Relaxed point defects in CdNd2Te4 (Fd-3m)

Each is one defect in a periodic cell, named by the atoms that it adds and removes. Nearby atoms may have rearranged, and its site needn't be the most stable one. Unless it was free, the lattice is the bulk crystal's, which may come from another functional.

One Te vacancy (Cd8Nd16Te31, charge +2), loosely relaxed in r2SCAN:
55
Lattice="0 0 12.8642 0 -12.8642 0 12.8642 0 0" pbc="T T T"
Te 9.624 -12.831 0.032
Nd 0.008 -6.393 0.006
Te 0.033 -3.245 0.027
Nd 6.475 0.001 0
Te 6.448 -9.678 0.159
Te 3.19 -6.418 0.171
Cd 1.029 -11.843 1.018
Cd 8.003 -4.869 1.554
Te 9.867 -9.74 3.123
Te 3.133 -2.984 3.119
Te 6.448 -12.706 3.184
Te 0.171 -6.411 3.188
Nd 12.779 -3.233 3.202
Nd 9.623 -0.092 3.205
Nd 6.857 -9.598 3.266
Te 6.356 -6.511 3.252
Nd 3.274 -5.991 3.273
Te 9.63 -3.234 3.253
Te 12.792 -0.059 3.3
Cd 11.341 -7.979 4.884
Cd 4.889 -1.52 4.895
Te 3.19 -12.688 6.443
Te 6.356 -9.61 6.352
Te 3.262 -6.507 6.353
Nd 6.444 -6.43 6.433
Nd 9.655 -3.218 6.437
Te 12.832 -3.152 6.368
Te 9.707 -0.039 6.365
Nd 0.008 -12.855 6.466
Te 0.171 -9.673 6.453
Te 9.607 -6.396 6.466
Te 6.475 -3.269 6.456
Nd 3.275 -9.587 6.866
Cd 8.003 -11.307 7.993
Cd 1.557 -4.871 7.99
Te 0.036 -12.833 9.614
Nd 12.777 -9.659 9.631
Te 9.63 -9.609 9.629
Te 6.475 -6.405 9.594
Nd 9.656 -6.426 9.644
Te 9.601 -3.273 9.589
Te 3.256 -3.238 9.624
Nd 6.44 -3.22 9.639
Nd 3.21 -0.096 9.622
Te 12.833 -6.494 9.709
Te 6.373 -0.041 9.7
Te 3.134 -9.743 9.877
Cd 11.225 -1.634 11.224
Cd 4.891 -7.968 11.343
Nd 9.624 -9.658 12.77
Te 12.793 -9.56 12.806
Te 9.707 -6.498 12.823
Nd 3.209 -3.239 12.767
Te 6.374 -3.163 12.817
Te 3.307 -0.071 12.789

One Nd vacancy (Cd8Nd15Te32, charge -3), relaxed in r2SCAN:
55
Lattice="0 0 12.8642 0 -12.8642 0 12.8642 0 0" pbc="T T T"
Te 9.615 -12.825 0.037
Nd 9.632 -9.632 -0.001
Te 0.039 -3.251 0.025
Te 6.48 -9.712 0.09
Te 3.154 -6.386 0.09
Cd 1.659 -11.213 1.646
Cd 7.959 -4.909 1.552
Nd 9.633 -12.859 3.229
Te 6.481 -12.77 3.151
Te 9.687 -9.686 3.173
Te 0.089 -6.378 3.153
Nd 0.001 -3.22 3.218
Te 3.179 -3.173 3.168
Te 9.686 -3.168 3.17
Te 12.827 -0.026 3.249
Te 3.289 -9.56 3.302
Nd 6.496 -9.528 3.332
Nd 3.322 -6.358 3.323
Te 6.415 -6.433 3.279
Cd 11.294 -7.945 4.914
Cd 4.909 -1.554 4.908
Nd 0.001 -12.862 6.428
Te 6.416 -9.58 6.427
Te 3.314 -6.441 6.416
Te 9.552 -6.418 6.439
Te 6.451 -3.28 6.433
Nd 9.543 -3.326 6.356
Te 12.776 -3.154 6.375
Te 9.712 -0.093 6.383
Te 3.154 -12.768 6.475
Te 0.088 -9.705 6.483
Nd 3.323 -9.534 6.503
Cd 7.957 -11.309 7.95
Cd 1.574 -4.916 7.941
Nd 9.545 -6.505 9.532
Nd 6.369 -3.335 9.525
Te 0.042 -12.836 9.608
Nd 0.002 -9.642 9.641
Te 6.45 -6.431 9.571
Te 9.576 -3.302 9.559
Nd 3.236 0 9.631
Te 3.18 -9.692 9.688
Te 9.687 -9.689 9.691
Te 12.779 -6.483 9.704
Te 3.179 -3.176 9.684
Te 6.388 -0.093 9.71
Cd 11.206 -1.648 11.21
Cd 4.915 -7.95 11.305
Te 12.825 -9.611 12.834
Te 9.711 -6.478 12.766
Te 6.386 -3.153 12.767
Te 3.249 -0.038 12.823
Nd 0.001 -6.431 12.861
Nd 3.233 -3.23 12.858
Nd 6.433 0 12.862

One Cd vacancy (Cd7Nd16Te32, charge -2), loosely relaxed in r2SCAN:
55
Lattice="0 0 12.8642 0 -12.8642 0 12.8642 0 0" pbc="T T T"
Nd 6.361 -12.86 0
Te 9.578 -12.824 0.036
Te 6.504 -9.682 0.031
Te 3.18 -6.356 0.037
Te 0.037 -3.287 0.031
Nd 3.215 -3.142 -0.001
Cd 8.04 -4.822 1.607
Te 6.502 -12.829 3.178
Te 9.595 -9.687 3.173
Nd 6.373 -9.645 3.215
Nd 3.224 -6.5 3.216
Te 0.042 -6.373 3.173
Te 3.185 -3.286 3.178
Nd -0.001 -3.155 3.215
Nd 9.719 -0.004 3.216
Te 3.271 -9.593 3.267
Te 6.405 -6.459 3.267
Te 9.676 -3.186 3.266
Te 12.813 -0.055 3.268
Cd 11.28 -8.059 4.799
Cd 4.792 -1.573 4.798
Nd 3.224 -9.644 6.36
Te 6.406 -9.595 6.402
Te 3.263 -6.459 6.401
Nd 6.432 -6.428 6.434
Nd 9.646 -3.213 6.433
Te 12.815 -3.185 6.402
Te 9.677 -0.046 6.4
Nd 12.863 -0.003 6.36
Te 3.18 -12.825 6.503
Te 0.042 -9.686 6.485
Te 9.612 -6.391 6.469
Te 6.469 -3.253 6.465
Cd 8.04 -11.255 8.039
Cd 1.608 -4.822 8.039
Te 0.035 -12.83 9.574
Te 3.186 -9.682 9.575
Te 6.469 -6.396 9.609
Nd 9.646 -6.428 9.648
Te 9.616 -3.252 9.609
Nd 6.433 -3.214 9.647
Nd 3.215 -12.86 9.718
Nd 0 -9.645 9.706
Te 9.677 -9.596 9.674
Te 12.815 -6.459 9.676
Te 3.261 -3.178 9.68
Te 6.398 -0.044 9.681
Cd 4.791 -8.062 11.289
Cd 11.281 -1.573 11.288
Te 12.814 -9.594 12.808
Te 9.677 -6.459 12.815
Te 6.399 -3.18 12.818
Te 3.266 -0.048 12.812
Nd 9.719 -9.644 12.856
Nd -0.001 -6.501 12.857

One interstitial Te atom (Cd8Nd16Te33, charge -2), loosely relaxed in r2SCAN:
57
Lattice="0 0 12.8642 0 -12.8642 0 12.8642 0 0" pbc="T T T"
Te 9.599 -12.812 0.048
Nd 9.642 -9.629 -0.001
Te 0.042 -3.26 0.021
Cd 1.476 -11.39 1.472
Cd 8.169 -4.697 1.478
Te 3.044 -9.821 3.039
Te 6.602 -6.272 3.039
Te 12.846 -6.379 3.148
Te 3.162 -3.202 3.148
Nd 9.644 -12.862 3.231
Nd 6.478 -9.701 3.161
Te 9.651 -9.704 3.156
Nd 3.143 -6.361 3.151
Nd 12.858 -3.211 3.203
Te 6.485 -0.007 3.155
Te 9.726 -3.127 3.267
Te 12.774 -0.081 3.269
Te 4.795 -8.02 4.84
Cd 11.251 -8.042 4.82
Cd 4.825 -1.608 4.819
Nd 9.654 -3.221 6.425
Te 12.785 -3.14 6.354
Te 9.736 -0.09 6.384
Nd 0.002 -0.01 6.426
Nd 3.139 -9.706 6.499
Te 12.844 -9.715 6.486
Nd 6.482 -6.363 6.497
Te 9.655 -6.378 6.484
Te 6.495 -3.202 6.483
Te 3.161 -0.009 6.483
Te 6.608 -9.818 6.585
Te 3.031 -6.246 6.622
Cd 8.17 -11.383 8.161
Cd 1.456 -4.673 8.192
Te 0.042 -12.842 9.602
Nd 9.654 -6.435 9.642
Te 9.628 -3.259 9.603
Nd 3.22 -0.008 9.642
Te 3.159 -9.714 9.658
Nd 12.855 -9.661 9.654
Te 9.722 -9.593 9.735
Te 12.784 -6.51 9.724
Te 6.494 -6.376 9.659
Nd 6.445 -3.209 9.651
Te 3.293 -3.136 9.725
Te 6.379 -0.077 9.733
Cd 4.824 -8.041 11.25
Cd 11.241 -1.592 11.271
Te 12.772 -9.594 12.784
Te 9.734 -6.476 12.772
Te 6.378 -3.126 12.783
Te 3.261 -0.089 12.773
Nd 6.415 -12.862 12.862
Te 6.484 -9.704 12.854
Nd 0.001 -6.437 12.853
Te 3.162 -6.377 12.851
Nd 3.219 -3.218 12.854

One interstitial Te atom (Cd8Nd16Te33, charge -1, atomic moments summing to 0.6 μB), loosely relaxed in r2SCAN:
57
Lattice="0 0 12.8642 0 -12.8642 0 12.8642 0 0" pbc="T T T"
Te 9.579 -12.804 0.008
Nd 0.006 -6.439 0
Te 0.035 -3.265 0.025
Te 3.165 -6.385 0.058
Cd 1.491 -11.321 1.496
Cd 8.115 -4.688 1.467
Nd 6.511 -9.745 3.048
Te 3.088 -9.769 3.086
Te 9.66 -9.717 3.134
Te 6.558 -6.284 3.058
Te 6.492 -0.027 3.124
Te 0.047 -6.397 3.162
Nd 3.232 -6.448 3.248
Te 3.175 -3.266 3.159
Nd 0.005 -3.227 3.204
Te 12.793 -0.082 3.244
Nd 9.661 -0.022 3.174
Te 9.725 -3.153 3.253
Cd 11.231 -8.014 4.793
Cd 4.783 -1.581 4.789
Te 5.051 -8.193 5.018
Te 9.713 -0.067 6.336
Nd 9.669 -3.201 6.411
Te 12.785 -3.134 6.353
Nd 12.852 -0.009 6.403
Nd 3.063 -9.711 6.507
Te 12.797 -9.708 6.467
Te 9.648 -6.362 6.495
Nd 6.506 -6.214 6.537
Te 6.495 -3.115 6.474
Te 3.135 -0.005 6.489
Te 3.075 -6.293 6.58
Te 6.589 -9.975 6.654
Cd 1.48 -4.702 8.132
Cd 8.287 -11.498 8.283
Te 12.861 -12.821 9.582
Nd 12.84 -9.637 9.64
Nd 6.418 -3.184 9.649
Te 9.605 -3.22 9.59
Te 3.133 -9.712 9.659
Te 9.702 -9.543 9.712
Te 12.794 -6.479 9.723
Nd 9.665 -6.382 9.666
Te 6.494 -6.346 9.672
Te 3.256 -3.145 9.719
Te 6.326 -0.052 9.709
Nd 3.162 -0.015 9.657
Cd 4.782 -8.008 11.242
Cd 11.248 -1.599 11.274
Nd 6.392 -12.859 12.841
Te 6.477 -9.696 12.786
Nd 9.647 -9.621 12.845
Te 12.769 -9.592 12.77
Te 9.727 -6.465 12.795
Te 6.362 -3.113 12.768
Te 3.233 -0.08 12.789
Nd 3.208 -3.222 12.859

One interstitial Nd atom (Cd8Nd17Te32, charge +3), relaxed in r2SCAN:
57
Lattice="0 0 12.8642 0 -12.8642 0 12.8642 0 0" pbc="T T T"
Nd 6.415 -12.849 0.029
Nd 9.7 -9.71 0.013
Te 6.417 -9.605 0.002
Te 3.229 -6.423 0.009
Nd 6.41 -6.408 0.016
Te 9.611 -6.425 0.004
Nd 12.852 -6.422 0.011
Te 6.43 -3.228 0.036
Nd 3.142 -3.137 0.022
Te 9.566 -12.834 0.094
Te 0.015 -3.273 0.088
Cd 1.581 -11.261 1.609
Cd 8.37 -4.564 1.873
Te 6.485 -12.808 3.177
Te 3.268 -9.555 3.174
Te 9.564 -9.565 3.154
Te 6.428 -6.396 3.203
Te 0.016 -6.347 3.159
Te 3.251 -3.265 3.167
Te 12.83 -12.86 3.282
Nd 9.673 -12.708 3.283
Nd 6.417 -9.682 3.29
Nd 3.142 -6.411 3.295
Nd 0.1 -3.156 3.28
Te 9.82 -2.981 3.45
Cd 11.258 -8 4.849
Cd 4.822 -1.575 4.859
Nd 3.156 -9.675 6.315
Te 9.673 -12.86 6.436
Te 6.345 -9.556 6.423
Te 3.266 -6.485 6.417
Nd 6.417 -6.406 6.444
Te 12.83 -3.152 6.44
Te 3.153 -12.829 6.468
Nd 12.846 -12.846 6.452
Te 12.863 -9.676 6.457
Te 9.568 -6.337 6.461
Te 6.486 -3.256 6.49
Nd 9.673 -3.148 6.587
Cd 7.998 -11.25 8.047
Cd 1.583 -4.826 8.036
Te 3.005 -9.845 9.45
Te -0.001 -12.838 9.622
Nd 12.727 -9.678 9.617
Nd 9.702 -6.417 9.584
Nd 6.416 -3.14 9.614
Nd 3.156 -0.116 9.622
Te 9.574 -9.559 9.735
Te 12.826 -6.488 9.727
Te 6.417 -6.429 9.689
Te 3.266 -3.258 9.742
Te 9.564 -3.275 9.73
Te 6.345 -0.008 9.744
Cd 4.533 -8.306 10.997
Cd 11.259 -1.582 11.299
Te 12.825 -9.572 12.808
Te 3.264 -0.015 12.811

Nd in place of one Te atom (Cd8Nd17Te31, charge +5), loosely relaxed in r2SCAN:
56
Lattice="0 0 12.8642 0 -12.8642 0 12.8642 0 0" pbc="T T T"
Cd 0.564 -12.769 0.004
Te 3.356 -12.85 0.026
Nd 6.522 -12.843 0.02
Te 9.839 -6.469 0.042
Te 0.083 -3.151 0.029
Te 9.722 -12.768 0.091
Te 6.503 -9.644 0.185
Te 3.247 -6.375 0.218
Cd 8.063 -4.828 1.554
Nd 0.092 -9.859 2.994
Te 0.31 -6.611 3.144
Te 6.511 -12.677 3.219
Te 9.945 -9.661 3.193
Nd 12.844 -3.298 3.229
Te 3.15 -2.927 3.166
Te 0.05 -0.083 3.15
Nd 6.871 -9.578 3.283
Te 6.497 -6.481 3.301
Nd 3.468 -5.915 3.302
Te 9.725 -3.247 3.285
Nd 9.637 -0.15 3.257
Cd 4.935 -1.474 4.931
Cd 11.406 -7.687 5.177
Te 0.318 -9.718 6.246
Te 9.849 -12.813 6.392
Te 6.501 -9.558 6.379
Te 3.29 -6.514 6.355
Te 0.003 -3.222 6.364
Te 3.255 -12.648 6.502
Nd 6.457 -6.369 6.49
Te 6.505 -3.223 6.482
Nd 9.661 -3.116 6.468
Nd 0.12 -0.122 6.478
Te 9.597 -6.275 6.581
Nd 3.475 -9.566 6.952
Cd 8.062 -11.311 8.03
Cd 1.691 -4.832 8.026
Nd 12.839 -9.625 9.55
Te 9.722 -9.577 9.611
Te -0.001 -6.493 9.635
Te 6.502 -6.381 9.636
Te 9.601 -3.27 9.59
Te 0.078 -12.834 9.71
Nd 9.658 -6.393 9.739
Te 3.268 -3.179 9.687
Nd 6.442 -3.2 9.662
Nd 3.32 -0.045 9.7
Te 6.459 -0.015 9.736
Te 3.144 -9.701 9.938
Cd 11.102 -1.656 11.214
Cd 4.929 -7.929 11.384
Nd 9.627 -9.603 12.705
Nd 0.109 -6.36 12.737
Te 0.04 -9.699 12.77
Nd 3.32 -3.174 12.821
Te 6.459 -3.127 12.847

One interstitial Cd atom (Cd17Nd32Te64, charge +2), relaxed in r2SCAN:
113
Lattice="12.8642 -12.8642 0 12.8642 0 12.8642 0 -12.8642 12.8642" pbc="T T T"
Nd 9.653 -12.829 3.216
Te 9.606 -9.679 3.164
Nd 6.435 -9.647 3.235
Nd 3.225 -6.435 3.218
Te 3.195 -3.264 3.168
Nd 0.043 -3.214 3.218
Te 12.819 -12.905 3.263
Te 6.398 -6.481 3.261
Cd 4.824 -1.614 4.81
Cd 11.217 -8.091 4.873
Te 12.82 -16.031 6.39
Te 9.69 -12.906 6.387
Nd 12.856 -12.86 6.434
Nd 3.215 -9.649 6.438
Te 6.393 -9.616 6.399
Te 3.266 -6.478 6.39
Nd 6.437 -6.45 6.428
Te 6.501 -3.269 6.433
Nd 9.653 -16.079 6.463
Te 16.041 -12.835 6.462
Te 12.93 -9.691 6.477
Nd 16.102 -9.685 6.47
Te 9.608 -6.38 6.466
Cd 14.452 -17.706 8.001
Cd 8.053 -11.255 8.044
Nd 9.675 -19.301 9.635
Nd 6.435 -16.059 9.648
Te 9.605 -16.133 9.615
Te 16.12 -16.018 9.628
Nd 3.217 -12.858 9.645
Te 12.93 -12.817 9.604
Nd 16.101 -12.825 9.611
Te 3.168 -9.682 9.615
Te 16.038 -9.675 9.621
Nd 12.855 -9.648 9.645
Te 6.472 -6.372 9.612
Nd 9.652 -6.428 9.615
Te 9.596 -3.251 9.612
Nd 6.428 -3.213 9.552
Te 12.852 -19.333 9.715
Te 6.392 -12.895 9.68
Te 19.268 -12.911 9.695
Te 9.691 -9.601 9.691
Te 12.819 -6.479 9.687
Cd 11.214 -14.417 11.198
Cd 4.854 -8.066 11.223
Cd 17.693 -8.028 11.259
Cd 11.273 -1.61 11.254
Nd 15.863 -15.916 12.703
Te 12.852 -22.443 12.826
Te 9.695 -19.338 12.819
Te 6.398 -16.033 12.814
Te 19.39 -15.997 12.782
Te 3.266 -12.904 12.815
Nd 6.436 -12.865 12.844
Te 16.12 -12.841 12.803
Te 12.82 -9.608 12.816
Te 9.731 -6.516 12.776
Nd 9.673 -22.521 12.858
Nd 12.813 -19.292 12.865
Te 16.073 -19.214 12.948
Nd 3.224 -16.076 12.86
Te 12.812 -16.114 12.9
Te 9.607 -12.829 12.915
Nd 19.294 -12.771 12.863
Te 22.464 -12.828 12.903
Te 6.471 -9.682 12.919
Nd 9.652 -9.677 12.865
Te 19.365 -9.65 12.919
Nd 12.907 -6.433 12.861
Te 16.062 -6.384 12.912
Te 12.908 -3.26 12.91
Cd 14.451 -24.162 14.456
Cd 8.027 -17.689 14.472
Cd 18.003 -17.678 14.472
Cd 21.223 -17.688 14.475
Cd 14.451 -11.214 14.496
Te 12.812 -19.259 16.044
Te 16.075 -16.162 15.999
Te 6.501 -12.859 16.025
Te 19.337 -12.83 16.024
Te 9.595 -9.683 16.044
Te 12.911 -6.386 16.035
Te 16.121 -22.531 16.14
Nd 12.807 -16.081 16.077
Te 9.691 -16.038 16.12
Nd 9.674 -12.852 16.084
Te 12.851 -12.933 16.117
Nd 6.428 -9.738 16.078
Te 16.131 -9.606 16.13
Nd 15.863 -19.457 16.244
Te 19.38 -19.372 16.157
Te 22.598 -15.99 16.166
Cd 17.715 -14.438 17.717
Cd 11.271 -8.035 17.68
Te 19.27 -22.46 19.243
Te 12.852 -16.041 19.226
Te 16.121 -19.356 19.318
Te 22.462 -19.257 19.33
Nd 9.674 -16.074 19.304
Te 19.336 -16.132 19.33
Te 9.697 -12.906 19.251
Nd 12.864 -12.857 19.301
Te 16.033 -12.827 19.333
Te 12.907 -9.688 19.338
Nd 19.293 -19.293 19.384
Cd 20.921 -24.119 20.906
Cd 14.452 -17.667 20.948
Te 19.368 -19.239 22.507
Te 12.91 -12.819 22.47
Nd 12.864 -9.652 22.506
Te 22.563 -22.467 22.553
Te 16.131 -16.028 22.551
